Relaxed structures from a DFT study of interstitial N at the coincidence interface of C54 TiSi2(001) with Ti-terminated TiN(111)

They can include metastable forms and reference structures, such as a clean host or a free molecule. Learned potentials proposed many of the starting structures, and made any amorphous part.

A periodic cell (N58Si84Ti118), relaxed in r2SCAN with the first 59 atoms held:
260
Lattice="11.873 4.1324 0 2.3153 12.3972 0 -0.4881 -0.3071 22.7451" pbc="T T T"
N 1.489 0.721 18.71
N 5.993 2.881 18.668
N 3.136 3.07 18.7
N 7.623 5.269 18.695
N 4.684 5.479 18.718
N 9.222 7.666 18.739
N 3.45 8.088 18.72
N 10.833 10.036 18.676
N 7.937 10.29 18.726
N 2.166 10.709 18.737
N 12.441 12.46 18.709
N 9.554 12.662 18.678
N 6.671 12.865 18.701
N 11.152 15.067 18.676
N 10.489 5.062 18.759
N 1.853 5.725 18.753
N 12.097 7.457 18.769
N 6.315 7.886 18.763
N 5.061 10.464 18.775
Ti 6.109 4.567 19.762
Ti 10.93 11.698 19.77
Ti 0.026 -0.016 19.913
Ti 4.564 2.109 19.883
Ti 1.655 2.391 19.912
Ti 8.968 4.285 19.94
Ti 7.717 6.919 19.888
Ti 4.81 7.104 19.927
Ti 12.232 9.164 19.925
Ti 9.324 9.356 19.869
Ti 3.497 9.743 19.923
Ti 8.077 11.992 19.931
Ti 5.141 12.143 19.874
Ti 12.467 14.15 19.894
Ti 9.672 14.332 19.906
Ti 3.227 4.673 19.955
Ti 10.572 6.721 20.025
Ti 1.941 7.447 19.95
Ti 6.492 9.552 20.028
Si 1.203 1.204 22.134
Si 3.486 2.709 22.093
Si 8.522 5.519 22.101
Si 6.182 6.657 22.086
Si 1.659 9.376 22.079
Si 10.833 9.557 22.088
Si 8.543 10.79 22.101
Si 3.856 11.013 22.117
Si 8.488 13.602 22.071
Si 10.798 15.091 22.109
Si 3.765 5.577 22.229
Si 1.316 6.602 22.236
Ti 6.071 3.892 22.257
Ti 1.279 3.96 22.319
Ti 10.782 3.991 22.339
Ti 3.899 8.213 22.34
Ti 8.494 8.15 22.325
Ti 6.212 12.269 22.303
Ti 10.915 12.4 22.256
Si 10.831 6.714 22.496
Si 6.184 9.599 22.482
Ti 5.435 2.273 1.52
Ti 12.571 14.67 1.529
Si 3.094 3.686 1.623
Si 7.875 3.675 1.585
Si 5.382 5.017 1.601
Ti 7.819 6.4 1.617
Si 3.049 9.126 1.635
Ti 10.197 10.535 1.6
Si 3.079 11.915 1.621
Si 7.859 11.886 1.644
Si 12.623 11.931 1.592
Si 5.364 13.287 1.597
Si 10.128 13.278 1.578
Ti 0.723 2.247 1.719
Si 10.146 5.048 1.69
Ti 3.064 6.403 1.677
Si 5.497 7.787 1.696
Si 10.187 7.794 1.723
Si 7.821 9.135 1.713
Si 12.517 9.14 1.684
Ti 5.407 10.56 1.699
Si 5.52 3.652 3.725
Si 10.248 11.956 3.731
Si 7.762 13.296 3.719
Si 12.517 13.304 3.73
Ti 10.176 14.676 3.743
Si 0.683 0.852 3.821
Ti 3.092 2.278 3.753
Si 0.749 3.675 3.8
Si 10.271 3.657 3.765
Si 3.061 5.014 3.779
Si 7.803 4.994 3.781
Ti 5.472 6.379 3.784
Ti 10.219 6.397 3.834
Si 3.115 7.796 3.777
Si 7.875 7.775 3.807
Si 5.434 9.146 3.797
Si 10.188 9.172 3.791
Ti 3.063 10.542 3.778
Ti 7.836 10.546 3.795
Ti 12.585 10.565 3.765
Si 5.474 11.962 3.791
Ti 9.017 12.632 5.849
Si 4.36 1.632 5.853
Si 1.886 2.934 5.91
Si 6.645 2.978 5.904
Ti 4.296 4.349 5.888
Ti 9.055 4.359 5.934
Si 1.938 5.746 5.881
Si 6.718 5.731 5.938
Si 4.252 7.1 5.88
Ti 1.894 8.527 5.872
Ti 6.65 8.463 5.914
Ti 11.409 8.49 5.909
Si 4.297 9.884 5.895
Si 9.055 9.851 5.903
Si 6.609 11.216 5.887
Si 11.367 11.26 5.872
Ti 4.267 12.621 5.934
Si 11.432 14.04 5.896
Si 13.716 15.39 5.939
Si 11.478 5.736 5.964
Si 8.989 7.08 5.956
Si 1.873 7.127 7.937
Si 4.297 2.967 8.031
Ti 1.96 4.324 8.002
Si 4.335 5.759 8.001
Si 11.357 7.125 8.045
Ti 4.3 8.49 7.992
Si 6.712 9.88 8.005
Si 11.442 9.934 7.993
Si 9.043 11.23 7.954
Ti 6.633 12.638 7.954
Si 9.087 13.992 7.983
Si 1.992 1.594 8.11
Ti 6.66 4.357 8.142
Si 9.091 5.756 8.107
Si 6.607 7.097 8.096
Ti 9.044 8.499 8.094
Si 1.954 9.892 8.052
Si 4.255 11.202 8.056
Ti 11.401 12.639 8.06
Si 11.338 15.356 8.09
Ti 11.468 4.367 8.162
Si 7.872 11.929 9.914
Ti 3.016 6.422 10.018
Si 12.548 9.093 10.002
Ti 0.634 2.328 10.138
Ti 5.611 2.281 10.082
Si 3.066 9.052 10.137
Ti 10.238 10.55 10.12
Ti 5.557 10.593 10.11
Ti 7.812 6.312 10.181
Si 5.524 7.967 10.219
Ti 12.701 14.905 10.159
Si 3.098 3.357 10.28
Si 7.891 3.611 10.317
Si 5.212 5.182 10.323
Si 10.158 7.908 10.342
Si 7.87 9.178 10.345
Si 3.382 11.9 10.344
Si 10.062 13.144 10.342
Si 5.685 13.269 10.305
Si 10.202 5.144 10.368
Si 12.383 12.319 10.431
N 1.759 5.708 11.3
Ti 8.078 11.934 12.4
Ti -0.086 0.021 12.544
Ti 4.441 2.151 12.515
Ti 8.999 4.336 12.524
Ti 6.182 4.51 12.546
Ti 3.222 4.787 12.481
Ti 10.579 6.679 12.518
Ti 4.858 7.081 12.492
Ti 1.924 7.358 12.514
Ti 12.163 9.098 12.471
Ti 6.428 9.487 12.51
Ti 3.555 9.844 12.471
Ti 5.139 12.129 12.53
Ti 9.682 14.383 12.506
Ti 1.637 2.364 12.587
Ti 9.33 9.298 12.573
Ti 10.922 11.74 12.575
Ti 12.544 14.08 12.643
Ti 7.721 6.955 12.677
N 2.987 1.404 13.729
N 0.109 1.657 13.743
N 4.612 3.816 13.682
N 1.715 4.045 13.7
N 6.21 6.193 13.73
N 3.332 6.432 13.706
N 10.698 8.36 13.746
N 4.926 8.797 13.681
N 2.09 9.047 13.696
N 12.319 10.765 13.719
N 9.424 10.989 13.707
N 6.56 11.196 13.671
N 3.65 11.448 13.729
N 11.034 13.396 13.741
N 8.167 13.6 13.676
N 7.509 3.6 13.753
N 9.101 5.996 13.764
N 7.82 8.62 13.763
N 12.668 15.774 13.758
Ti 5.974 2.872 14.916
Ti 3.115 3.089 14.941
Ti 4.719 5.476 14.927
Ti 1.833 5.692 14.932
Ti 3.435 8.102 14.923
Ti 10.824 10.053 14.938
Ti 7.928 10.272 14.933
Ti 5.057 10.472 14.921
Ti 9.551 12.661 14.919
Ti 6.67 12.867 14.907
Ti 1.485 0.693 14.952
Ti 10.476 5.056 14.964
Ti 7.592 5.265 14.964
Ti 12.086 7.443 14.953
Ti 9.207 7.672 14.988
Ti 6.316 7.878 14.968
Ti 2.191 10.699 14.958
Ti 12.452 12.453 14.958
Ti 11.168 15.056 14.961
N -0.011 -0.016 16.239
N 4.482 2.139 16.198
N 1.604 2.374 16.223
N 8.988 4.335 16.23
N 6.09 4.543 16.206
N 3.21 4.762 16.211
N 10.604 6.717 16.241
N 7.711 6.938 16.242
N 4.82 7.154 16.22
N 1.956 7.371 16.216
N 12.212 9.112 16.22
N 9.321 9.327 16.227
N 6.437 9.542 16.23
N 3.571 9.759 16.226
N 10.935 11.718 16.205
N 8.048 11.936 16.205
N 5.183 12.145 16.213
N 12.563 14.119 16.228
N 9.669 14.324 16.204
Ti 2.983 1.426 17.488
Ti 0.113 1.657 17.531
Ti 7.487 3.605 17.466
Ti 4.59 3.824 17.468
Ti 1.722 4.044 17.517
Ti 9.103 5.996 17.522
Ti 6.202 6.217 17.486
Ti 3.338 6.424 17.503
Ti 10.724 8.384 17.512
Ti 7.814 8.601 17.528
Ti 4.947 8.828 17.528
Ti 2.058 9.04 17.499
Ti 12.334 10.778 17.477
Ti 9.435 10.982 17.465
Ti 6.558 11.203 17.509
Ti 3.682 11.432 17.496
Ti 11.059 13.391 17.472
Ti 8.181 13.603 17.47
Ti 12.684 15.786 17.516

A periodic cell (N58Si84Ti118), relaxed in r2SCAN with the first 59 atoms held:
260
Lattice="11.873 4.1324 0 2.3153 12.3972 0 -0.4881 -0.3071 22.7451" pbc="T T T"
N 1.489 0.721 18.71
N 5.993 2.881 18.668
N 3.136 3.07 18.7
N 7.623 5.269 18.695
N 4.684 5.479 18.718
N 9.222 7.666 18.739
N 3.45 8.088 18.72
N 10.833 10.036 18.676
N 7.937 10.29 18.726
N 2.166 10.709 18.737
N 12.441 12.46 18.709
N 9.554 12.662 18.678
N 6.671 12.865 18.701
N 11.152 15.067 18.676
N 10.489 5.062 18.759
N 1.853 5.725 18.753
N 12.097 7.457 18.769
N 6.315 7.886 18.763
N 5.061 10.464 18.775
Ti 6.109 4.567 19.762
Ti 10.93 11.698 19.77
Ti 0.026 -0.016 19.913
Ti 4.564 2.109 19.883
Ti 1.655 2.391 19.912
Ti 8.968 4.285 19.94
Ti 7.717 6.919 19.888
Ti 4.81 7.104 19.927
Ti 12.232 9.164 19.925
Ti 9.324 9.356 19.869
Ti 3.497 9.743 19.923
Ti 8.077 11.992 19.931
Ti 5.141 12.143 19.874
Ti 12.467 14.15 19.894
Ti 9.672 14.332 19.906
Ti 3.227 4.673 19.955
Ti 10.572 6.721 20.025
Ti 1.941 7.447 19.95
Ti 6.492 9.552 20.028
Si 1.203 1.204 22.134
Si 3.486 2.709 22.093
Si 8.522 5.519 22.101
Si 6.182 6.657 22.086
Si 1.659 9.376 22.079
Si 10.833 9.557 22.088
Si 8.543 10.79 22.101
Si 3.856 11.013 22.117
Si 8.488 13.602 22.071
Si 10.798 15.091 22.109
Si 3.765 5.577 22.229
Si 1.316 6.602 22.236
Ti 6.071 3.892 22.257
Ti 1.279 3.96 22.319
Ti 10.782 3.991 22.339
Ti 3.899 8.213 22.34
Ti 8.494 8.15 22.325
Ti 6.212 12.269 22.303
Ti 10.915 12.4 22.256
Si 10.831 6.714 22.496
Si 6.184 9.599 22.482
Ti 5.403 2.237 1.525
Ti 12.539 14.632 1.531
Si 3.059 3.648 1.628
Si 7.84 3.634 1.593
Si 5.347 4.981 1.6
Ti 7.784 6.361 1.614
Si 3.015 9.084 1.632
Ti 10.162 10.499 1.601
Si 3.047 11.875 1.62
Si 12.588 11.896 1.599
Si 5.332 13.25 1.59
Si 10.095 13.242 1.577
Ti 0.69 2.207 1.714
Si 10.11 5.007 1.683
Ti 3.029 6.365 1.678
Si 5.461 7.745 1.703
Si 10.153 7.754 1.721
Si 7.787 9.094 1.709
Si 12.482 9.105 1.673
Ti 5.374 10.519 1.696
Si 7.826 11.851 1.65
Si 5.45 3.608 3.737
Si 10.171 11.912 3.741
Si 7.692 13.251 3.731
Si 12.445 13.256 3.737
Si 0.615 0.807 3.807
Ti 3.029 2.23 3.75
Si 0.675 3.628 3.786
Si 10.203 3.61 3.767
Si 7.734 4.946 3.777
Si 2.99 4.97 3.78
Ti 5.398 6.333 3.79
Ti 10.149 6.35 3.825
Si 7.801 7.726 3.801
Si 3.04 7.752 3.786
Si 5.36 9.1 3.793
Si 10.109 9.128 3.782
Ti 2.993 10.495 3.772
Ti 7.76 10.503 3.792
Ti 12.508 10.522 3.765
Si 5.408 11.915 3.787
Ti 10.105 14.63 3.751
Si 4.266 1.577 5.88
Si 1.797 2.881 5.874
Si 6.549 2.903 5.918
Ti 4.204 4.287 5.899
Ti 8.969 4.275 5.932
Si 6.625 5.644 5.938
Si 1.838 5.69 5.877
Si 11.383 5.656 5.947
Si 4.161 7.029 5.891
Si 8.898 6.994 5.941
Ti 1.802 8.448 5.89
Ti 6.561 8.386 5.905
Ti 11.307 8.411 5.885
Si 4.206 9.811 5.887
Si 8.957 9.781 5.893
Si 6.514 11.155 5.892
Si 11.269 11.187 5.882
Ti 4.175 12.553 5.918
Ti 8.915 12.553 5.872
Si 11.34 13.958 5.908
Si 13.619 15.298 5.938
Si 1.849 1.554 8.046
Ti 1.83 4.277 7.966
Si 4.195 5.7 8.044
Si 1.744 7.039 7.983
Si 11.251 7.052 8.022
Ti 4.168 8.416 7.994
Si 6.59 9.79 7.976
Si 11.293 9.819 7.967
Si 4.118 11.142 8.014
Si 8.893 11.119 7.985
Ti 6.505 12.592 7.978
Si 8.973 13.922 8.004
Si 4.157 2.924 8.074
Ti 11.357 4.279 8.148
Si 8.999 5.668 8.099
Si 6.503 7.002 8.064
Ti 8.93 8.4 8.065
Si 1.86 9.798 8.089
Ti 11.28 12.545 8.077
Si 11.242 15.269 8.095
Ti 6.549 4.274 8.152
Si 12.433 9.051 9.932
Ti 5.408 10.486 10.05
Si 7.775 11.948 9.982
Ti 0.543 2.238 10.11
Ti 5.5 2.203 10.102
Ti 2.846 6.286 10.09
Si 5.428 7.855 10.147
Ti 10.103 10.465 10.113
Ti 7.657 6.138 10.163
Si 2.977 8.901 10.23
Ti 12.53 14.719 10.177
Si 3.057 1.105 10.254
Si 7.824 3.486 10.331
Si 2.844 3.579 10.309
Si 10.162 7.824 10.313
Si 3.239 11.803 10.322
Si 12.442 11.939 10.341
Si 10.155 5.017 10.353
Si 5.075 5.107 10.361
Si 7.892 8.774 10.383
Si 10.087 13.094 10.357
N 6.71 11.213 11.273
Ti 12.192 9.119 12.398
Ti 1.664 2.378 12.548
Ti 8.985 4.324 12.522
Ti 6.195 4.52 12.539
Ti 3.295 4.794 12.516
Ti 10.599 6.662 12.509
Ti 4.855 7.105 12.481
Ti 1.982 7.435 12.504
Ti 6.484 9.554 12.5
Ti 3.572 9.858 12.491
Ti 8.126 11.963 12.475
Ti 5.215 12.133 12.475
Ti 9.701 14.374 12.514
Ti -0.073 0.018 12.562
Ti 4.465 2.164 12.558
Ti 7.744 6.983 12.635
Ti 9.354 9.315 12.581
Ti 10.953 11.749 12.553
Ti 12.561 14.101 12.679
N 2.993 1.408 13.728
N 0.132 1.666 13.726
N 4.63 3.831 13.707
N 1.737 4.062 13.662
N 9.111 6.004 13.745
N 6.232 6.218 13.716
N 3.349 6.449 13.706
N 10.74 8.373 13.701
N 4.953 8.824 13.672
N 2.115 9.057 13.719
N 12.356 10.779 13.675
N 9.459 10.997 13.728
N 3.678 11.464 13.724
N 8.181 13.616 13.715
N 7.513 3.603 13.761
N 7.839 8.63 13.767
N 6.586 11.215 13.779
N 11.05 13.397 13.751
N 12.674 15.787 13.762
Ti 1.499 0.707 14.941
Ti 5.985 2.89 14.929
Ti 3.113 3.103 14.939
Ti 4.737 5.496 14.933
Ti 1.85 5.706 14.904
Ti 12.11 7.456 14.922
Ti 3.457 8.111 14.929
Ti 10.863 10.054 14.916
Ti 5.052 10.483 14.94
Ti 9.569 12.669 14.938
Ti 6.678 12.89 14.945
Ti 10.486 5.061 14.962
Ti 7.609 5.279 14.953
Ti 9.235 7.679 14.969
Ti 6.331 7.896 14.954
Ti 7.96 10.27 14.961
Ti 2.201 10.708 14.965
Ti 12.463 12.446 14.952
Ti 11.183 15.062 14.973
N -0.005 -0.009 16.236
N 4.487 2.153 16.208
N 1.609 2.379 16.221
N 8.995 4.343 16.23
N 6.101 4.556 16.209
N 3.219 4.772 16.206
N 10.616 6.725 16.231
N 7.725 6.949 16.229
N 4.835 7.163 16.22
N 1.966 7.374 16.212
N 12.23 9.116 16.209
N 9.342 9.328 16.226
N 6.447 9.545 16.23
N 3.579 9.765 16.232
N 10.95 11.718 16.206
N 8.062 11.942 16.217
N 5.185 12.153 16.218
N 12.572 14.121 16.23
N 9.676 14.331 16.212
Ti 2.984 1.429 17.491
Ti 0.116 1.662 17.526
Ti 7.492 3.61 17.467
Ti 4.592 3.827 17.469
Ti 1.726 4.048 17.511
Ti 9.106 5.999 17.52
Ti 6.209 6.221 17.485
Ti 3.34 6.426 17.502
Ti 10.728 8.387 17.506
Ti 7.819 8.6 17.528
Ti 4.955 8.83 17.532
Ti 2.064 9.044 17.498
Ti 12.34 10.778 17.474
Ti 9.444 10.983 17.469
Ti 6.563 11.205 17.512
Ti 3.686 11.437 17.498
Ti 11.065 13.395 17.477
Ti 8.187 13.605 17.479
Ti 12.687 15.792 17.521

A periodic cell (N58Si84Ti118), relaxed in r2SCAN with the first 59 atoms held:
260
Lattice="11.873 4.1324 0 2.3153 12.3972 0 -0.4881 -0.3071 22.7451" pbc="T T T"
N 1.489 0.721 18.71
N 5.993 2.881 18.668
N 3.136 3.07 18.7
N 7.623 5.269 18.695
N 4.684 5.479 18.718
N 9.222 7.666 18.739
N 3.45 8.088 18.72
N 10.833 10.036 18.676
N 7.937 10.29 18.726
N 2.166 10.709 18.737
N 12.441 12.46 18.709
N 9.554 12.662 18.678
N 6.671 12.865 18.701
N 11.152 15.067 18.676
N 10.489 5.062 18.759
N 1.853 5.725 18.753
N 12.097 7.457 18.769
N 6.315 7.886 18.763
N 5.061 10.464 18.775
Ti 6.109 4.567 19.762
Ti 10.93 11.698 19.77
Ti 0.026 -0.016 19.913
Ti 4.564 2.109 19.883
Ti 1.655 2.391 19.912
Ti 8.968 4.285 19.94
Ti 7.717 6.919 19.888
Ti 4.81 7.104 19.927
Ti 12.232 9.164 19.925
Ti 9.324 9.356 19.869
Ti 3.497 9.743 19.923
Ti 8.077 11.992 19.931
Ti 5.141 12.143 19.874
Ti 12.467 14.15 19.894
Ti 9.672 14.332 19.906
Ti 3.227 4.673 19.955
Ti 10.572 6.721 20.025
Ti 1.941 7.447 19.95
Ti 6.492 9.552 20.028
Si 1.203 1.204 22.134
Si 3.486 2.709 22.093
Si 8.522 5.519 22.101
Si 6.182 6.657 22.086
Si 1.659 9.376 22.079
Si 10.833 9.557 22.088
Si 8.543 10.79 22.101
Si 3.856 11.013 22.117
Si 8.488 13.602 22.071
Si 10.798 15.091 22.109
Si 3.765 5.577 22.229
Si 1.316 6.602 22.236
Ti 6.071 3.892 22.257
Ti 1.279 3.96 22.319
Ti 10.782 3.991 22.339
Ti 3.899 8.213 22.34
Ti 8.494 8.15 22.325
Ti 6.212 12.269 22.303
Ti 10.915 12.4 22.256
Si 10.831 6.714 22.496
Si 6.184 9.599 22.482
Ti 5.409 2.244 1.522
Ti 12.544 14.637 1.524
Si 7.848 3.645 1.584
Si 3.065 3.656 1.628
Si 5.356 4.991 1.6
Ti 7.791 6.371 1.611
Si 3.021 9.09 1.633
Ti 10.169 10.502 1.597
Si 3.052 11.88 1.622
Si 7.833 11.854 1.647
Si 12.595 11.899 1.596
Si 10.1 13.244 1.571
Si 5.339 13.256 1.59
Ti 0.697 2.212 1.716
Si 10.118 5.015 1.681
Ti 3.036 6.371 1.681
Si 5.469 7.753 1.704
Si 10.161 7.761 1.722
Si 7.794 9.102 1.71
Si 12.487 9.109 1.677
Ti 5.38 10.524 1.699
Ti 3.04 2.236 3.748
Si 5.457 3.617 3.733
Si 10.19 11.916 3.728
Si 7.7 13.257 3.72
Si 12.465 13.266 3.725
Ti 10.116 14.637 3.731
Si 0.633 0.811 3.813
Si 0.698 3.634 3.791
Si 10.221 3.613 3.752
Si 3.005 4.974 3.785
Si 7.74 4.958 3.76
Ti 5.407 6.343 3.795
Ti 10.161 6.357 3.825
Si 7.81 7.735 3.803
Si 3.063 7.759 3.79
Si 5.374 9.104 3.801
Si 10.128 9.137 3.783
Ti 3.013 10.5 3.777
Ti 7.777 10.509 3.795
Ti 12.531 10.528 3.766
Si 5.418 11.924 3.792
Ti 8.943 12.57 5.843
Si 4.286 1.578 5.868
Si 1.813 2.868 5.891
Si 6.573 2.909 5.894
Ti 4.224 4.294 5.907
Ti 8.985 4.302 5.896
Si 1.86 5.688 5.888
Si 6.645 5.66 5.924
Si 11.402 5.675 5.948
Si 4.17 7.045 5.916
Si 8.917 7.027 5.939
Ti 1.814 8.444 5.88
Ti 6.58 8.406 5.918
Ti 11.335 8.425 5.887
Si 4.219 9.81 5.914
Si 8.983 9.795 5.897
Si 6.533 11.162 5.891
Si 11.291 11.204 5.87
Ti 4.184 12.546 5.936
Si 11.352 13.973 5.877
Si 13.642 15.302 5.934
Ti 1.871 4.261 7.985
Si 1.787 7.048 8.001
Si 11.28 7.08 8.041
Si 1.867 9.804 8.024
Si 6.63 9.834 8.003
Si 11.322 9.835 7.958
Si 8.965 11.171 7.953
Ti 6.536 12.579 7.973
Si 8.987 13.916 7.984
Si 11.217 15.308 8.008
Si 1.908 1.544 8.082
Si 4.183 2.895 8.055
Ti 6.565 4.283 8.123
Ti 11.362 4.31 8.115
Si 4.229 5.705 8.06
Si 9.003 5.68 8.066
Si 6.515 6.995 8.06
Ti 4.229 8.429 8.069
Ti 8.942 8.428 8.082
Si 4.153 11.118 8.068
Ti 11.333 12.573 8.067
Si 12.385 8.966 9.927
Si 7.82 11.899 9.923
Ti 0.555 2.169 10.137
Ti 5.551 2.229 10.09
Ti 2.788 6.155 10.093
Ti 5.48 10.536 10.132
Ti 10.173 10.489 10.103
Ti 12.486 14.77 10.077
Ti 7.76 6.235 10.151
Si 5.831 7.909 10.243
Si 2.885 3.448 10.341
Si 7.784 3.613 10.323
Si 5.084 4.984 10.318
Si 10.122 5.081 10.311
Si 10.071 7.843 10.328
Si 3.259 11.832 10.306
Si 12.483 11.983 10.349
Si 10.101 13.087 10.339
Si 5.623 13.299 10.331
Si 7.888 9.209 10.381
Si 3.55 8.511 10.496
N 2.131 10.757 11.299
Ti 12.192 9.121 12.397
Ti 8.105 11.947 12.402
Ti 4.457 2.151 12.53
Ti 8.962 4.348 12.521
Ti 6.189 4.518 12.54
Ti 3.296 4.775 12.515
Ti 10.584 6.664 12.501
Ti 4.836 7.112 12.482
Ti 2.003 7.388 12.528
Ti 10.961 11.748 12.55
Ti 5.156 12.152 12.548
Ti 9.714 14.382 12.481
Ti -0.08 0.017 12.578
Ti 1.648 2.386 12.577
Ti 7.719 6.988 12.641
Ti 9.347 9.312 12.577
Ti 6.432 9.522 12.556
Ti 3.549 9.874 12.569
Ti 12.621 14.12 12.642
N 2.992 1.421 13.738
N 0.121 1.681 13.748
N 4.628 3.821 13.706
N 1.734 4.065 13.668
N 9.103 6.009 13.749
N 6.223 6.213 13.711
N 3.35 6.438 13.728
N 10.736 8.374 13.703
N 4.958 8.801 13.716
N 2.108 9.044 13.74
N 12.351 10.779 13.679
N 9.449 11.003 13.696
N 6.578 11.215 13.685
N 11.062 13.4 13.723
N 8.187 13.604 13.675
N 7.512 3.598 13.753
N 7.833 8.631 13.766
N 3.667 11.484 13.767
N 12.669 15.791 13.767
Ti 5.988 2.877 14.913
Ti 3.113 3.098 14.948
Ti 4.736 5.491 14.932
Ti 1.841 5.7 14.911
Ti 12.101 7.465 14.931
Ti 10.851 10.061 14.91
Ti 7.945 10.282 14.937
Ti 9.565 12.668 14.908
Ti 6.683 12.871 14.915
Ti 1.497 0.718 14.966
Ti 10.48 5.07 14.967
Ti 7.604 5.277 14.954
Ti 9.226 7.683 14.969
Ti 6.335 7.881 14.976
Ti 3.459 8.106 14.957
Ti 5.072 10.491 14.951
Ti 2.201 10.713 14.996
Ti 12.458 12.443 14.952
Ti 11.175 15.056 14.959
N -0.009 -0.004 16.246
N 4.489 2.148 16.2
N 1.607 2.388 16.229
N 8.992 4.339 16.227
N 6.1 4.547 16.205
N 3.218 4.77 16.21
N 10.611 6.728 16.233
N 7.728 6.944 16.237
N 4.834 7.157 16.227
N 1.962 7.373 16.218
N 12.222 9.12 16.212
N 9.336 9.331 16.22
N 6.45 9.547 16.235
N 3.578 9.764 16.243
N 10.943 11.72 16.198
N 8.059 11.942 16.206
N 5.19 12.157 16.224
N 12.567 14.12 16.23
N 9.676 14.327 16.2
Ti 2.986 1.428 17.491
Ti 0.115 1.662 17.529
Ti 7.491 3.608 17.464
Ti 4.594 3.826 17.471
Ti 1.725 4.048 17.514
Ti 9.104 6 17.517
Ti 6.209 6.22 17.488
Ti 3.34 6.424 17.503
Ti 10.728 8.388 17.507
Ti 7.819 8.603 17.526
Ti 4.953 8.831 17.536
Ti 2.059 9.042 17.505
Ti 12.336 10.779 17.473
Ti 9.442 10.985 17.461
Ti 6.564 11.206 17.512
Ti 3.685 11.437 17.504
Ti 11.063 13.394 17.47
Ti 8.187 13.605 17.47
Ti 12.684 15.791 17.521
